Relaxed point defects in YVO4 (I41/amd)

Each is one defect in a periodic cell, named by the atoms that it adds and removes. Nearby atoms may have rearranged, and its site needn't be the most stable one. Unless it was free, the lattice is the bulk crystal's, which may come from another functional.

One interstitial H atom (HO32V8Y8, atomic moments summing to 0.9 μB), loosely relaxed in r2SCAN+rVV10:
49
Lattice="0 7.1037 -6.2746 7.1037 0 -6.2746 -7.1037 0 -6.2746" pbc="T T T"
O -1.334 5.285 -16.019
O 1.293 5.378 -16.005
V -0.026 5.317 -14.914
O -3.513 6.638 -14.437
O 3.604 6.641 -14.43
O 0.003 4.01 -13.803
O -0.087 6.634 -13.823
Y 0.001 1.752 -13.4
V -3.57 5.318 -13.352
V 3.527 5.325 -13.339
O -2.258 5.267 -12.252
O -4.883 5.367 -12.254
O 2.204 5.387 -12.253
O 4.838 5.254 -12.24
Y -0.04 5.387 -11.795
O -0.094 0.454 -11.429
O 0.451 3.13 -11.282
H 1.434 3.22 -11.161
O -3.587 3.101 -10.659
O 3.264 3.095 -10.729
V -0.046 1.656 -10.172
Y -3.575 5.326 -10.202
Y 3.545 5.344 -10.21
O -1.326 5.23 -9.776
O 1.309 5.4 -9.748
O 1.3 1.681 -9.006
O -1.347 1.857 -9.017
V -0.015 5.314 -8.668
Y -3.536 1.776 -8.634
Y 3.48 1.773 -8.62
O -3.639 4.011 -8.155
O 3.502 4.015 -8.189
O -0.097 6.645 -7.603
O 0.055 4.027 -7.549
Y 0.005 1.792 -7.078
O -4.865 1.631 -6.631
O 2.247 1.755 -6.553
O 4.892 1.879 -6.578
O -2.243 1.861 -6.543
V -3.583 1.747 -5.506
V 3.573 1.793 -5.485
Y -0.02 5.353 -5.528
O -0.054 0.48 -5.04
O 0.029 3.122 -5.029
O -3.496 0.455 -4.39
O 3.611 0.466 -4.399
V -0.022 1.802 -3.947
O 1.3 1.756 -2.856
O -1.358 1.85 -2.874

One interstitial H atom (HO64V16Y16, charge +1), loosely relaxed in r2SCAN+rVV10:
97
Lattice="7.1037 -7.1037 6.2746 7.1037 7.1037 6.2746 -7.1037 -7.1037 6.2746" pbc="T T T"
O -1.315 -1.797 2.821
O 1.311 -1.715 2.825
V -0.005 -1.769 3.924
Y 3.577 1.768 3.944
O 3.522 -3.089 4.391
O 3.576 -0.457 4.4
O 0.034 -3.089 5.014
O -0.065 -0.451 5.02
Y 0.023 -5.326 5.492
V 3.546 -1.776 5.491
O -4.86 -5.479 5.948
O 2.271 -5.361 5.961
O -2.228 -5.228 5.988
O 4.928 -5.243 6.008
O 2.242 1.779 5.961
O 4.874 1.792 5.957
O 2.23 -1.751 6.585
O 4.863 -1.804 6.591
V -3.561 -5.349 7.047
Y 7.079 -1.668 7.046
V 3.579 -5.32 7.068
Y -0.005 -1.778 7.053
V 3.56 1.78 7.059
Y 7.109 5.326 7.054
O -0.018 -6.642 7.53
O 7.016 -6.618 7.537
O 0.048 -4.012 7.523
O 7.091 0.501 7.523
O 7.129 3.117 7.539
O 7.584 -3.958 7.594
H 8.584 -3.867 7.688
O -3.86 -4.012 8.115
O -3.462 -6.636 8.164
O 3.601 -6.639 8.161
O 3.521 -4.012 8.169
O 3.577 0.462 8.152
O 3.557 3.092 8.157
Y -3.552 -8.881 8.628
Y 3.552 -8.879 8.628
V 0.001 -5.323 8.62
Y 3.556 -1.774 8.633
V 7.117 1.805 8.637
V 7.141 -5.38 8.679
O -1.315 -8.91 9.107
O 1.312 -8.872 9.11
O -1.31 -1.799 9.094
O 1.321 -1.75 9.101
O 5.807 -1.837 9.073
O 8.431 -1.699 9.099
O -1.328 -5.263 9.701
O 1.309 -5.349 9.729
O 5.803 -5.217 9.685
O 5.804 1.803 9.735
O 8.436 1.777 9.726
O 8.412 -5.559 9.754
V -0.005 -8.885 10.205
Y 3.526 -5.331 10.204
V 0.005 -1.77 10.192
V 7.112 -1.775 10.189
Y 3.574 1.771 10.183
Y 10.671 1.783 10.197
O 10.644 -3.091 10.644
O 3.501 -10.205 10.679
O 3.586 -7.568 10.674
O 3.536 -3.095 10.673
O 3.606 -0.463 10.665
O 10.699 -0.453 10.678
O 0.001 -10.186 11.333
O -0.033 -7.545 11.278
O 0.028 -3.082 11.293
O 7.176 -3.11 11.262
O -0.013 -0.454 11.294
O 7.059 -0.465 11.292
Y 0.021 -12.443 11.693
V 3.542 -8.885 11.769
Y 0.002 -5.307 11.763
Y 7.1 -5.329 11.816
V 3.563 -1.776 11.767
V 10.664 -1.782 11.759
O 2.235 -5.339 12.243
O 4.866 -5.319 12.22
O 4.854 -8.932 12.873
O 2.217 -8.849 12.858
O 4.879 -1.805 12.861
O 9.349 -1.757 12.859
O 11.978 -1.805 12.853
O 2.244 -1.743 12.863
V 3.558 -5.325 13.331
Y 7.111 -1.773 13.334
O 7.099 -6.643 13.81
O 7.111 -4.011 13.802
O 3.576 -6.637 14.432
O 3.553 -4.01 14.427
Y 3.565 -8.856 14.903
V 7.112 -5.323 14.898
O 5.802 -5.317 16.002
O 8.432 -5.322 15.989

One interstitial H atom (HO32V8Y8, charge +1), loosely relaxed in HSE06:
49
Lattice="0 7.1037 -6.2746 7.1037 0 -6.2746 -7.1037 0 -6.2746" pbc="T T T"
O -1.325 5.278 -16.01
O 1.278 5.365 -15.996
V -0.03 5.322 -14.91
O -3.515 6.632 -14.435
O 3.591 6.633 -14.428
O 0 4.026 -13.796
O -0.091 6.65 -13.833
Y -0.007 1.757 -13.416
V -3.574 5.317 -13.354
V 3.526 5.32 -13.341
O -2.27 5.275 -12.259
O -4.881 5.364 -12.263
O 2.208 5.374 -12.261
O 4.829 5.264 -12.243
Y -0.047 5.427 -11.799
O -0.093 0.484 -11.285
O 0.451 3.138 -11.237
H 1.439 3.224 -11.142
O -3.591 3.084 -10.674
O 3.232 3.077 -10.734
Y -3.576 5.325 -10.206
Y 3.54 5.347 -10.208
V 0.029 1.706 -10.148
O -1.312 5.264 -9.765
O 1.292 5.42 -9.732
O -1.298 1.871 -9.153
O 1.29 1.548 -9.081
V -0.017 5.33 -8.656
Y -3.581 1.772 -8.646
Y 3.563 1.765 -8.615
O -3.624 4.012 -8.154
O 3.497 4.014 -8.184
O 0.049 4.007 -7.586
O -0.087 6.634 -7.552
Y -0.009 1.79 -7.032
O -4.882 1.627 -6.614
O 2.26 1.758 -6.596
O 4.896 1.846 -6.561
O -2.267 1.861 -6.584
V -3.589 1.748 -5.52
V 3.561 1.788 -5.495
Y -0.022 5.324 -5.516
O -0.052 0.51 -5.042
O 0.023 3.104 -5.037
O -3.482 0.473 -4.406
O 3.584 0.481 -4.404
V -0.018 1.81 -3.944
O -1.33 1.847 -2.862
O 1.28 1.766 -2.847

One interstitial H atom (HO32V8Y8, atomic moments summing to 0.9 μB), loosely relaxed in HSE06:
49
Lattice="0 7.1037 -6.2746 7.1037 0 -6.2746 -7.1037 0 -6.2746" pbc="T T T"
O -1.326 5.292 -16.013
O 1.289 5.375 -15.999
V -0.024 5.315 -14.916
O -3.518 6.633 -14.431
O 3.602 6.635 -14.425
O 0.003 4.015 -13.813
O -0.081 6.625 -13.832
Y 0.001 1.746 -13.395
V -3.569 5.32 -13.353
V 3.529 5.326 -13.34
O -2.265 5.273 -12.259
O -4.875 5.364 -12.261
O 2.213 5.385 -12.259
O 4.83 5.261 -12.244
Y -0.04 5.395 -11.801
O -0.083 0.464 -11.412
O 0.434 3.12 -11.276
H 1.413 3.213 -11.156
O -3.579 3.093 -10.662
O 3.27 3.092 -10.733
V -0.038 1.651 -10.157
Y -3.573 5.328 -10.204
Y 3.544 5.346 -10.207
O -1.317 5.234 -9.775
O 1.299 5.396 -9.746
O 1.3 1.676 -9.004
O -1.338 1.846 -9.024
V -0.016 5.314 -8.67
Y -3.539 1.777 -8.634
Y 3.48 1.773 -8.624
O -3.634 4.02 -8.15
O 3.503 4.023 -8.182
O 0.05 4.039 -7.551
O -0.093 6.636 -7.612
Y 0.005 1.794 -7.093
O -4.859 1.642 -6.629
O 4.885 1.872 -6.568
O 2.259 1.753 -6.548
O -2.255 1.859 -6.535
V -3.588 1.751 -5.505
V 3.575 1.793 -5.482
Y -0.019 5.352 -5.526
O -0.053 0.491 -5.044
O 0.026 3.109 -5.029
O -3.507 0.464 -4.398
O 3.617 0.474 -4.402
V -0.025 1.801 -3.952
O -1.343 1.843 -2.876
O 1.281 1.756 -2.858
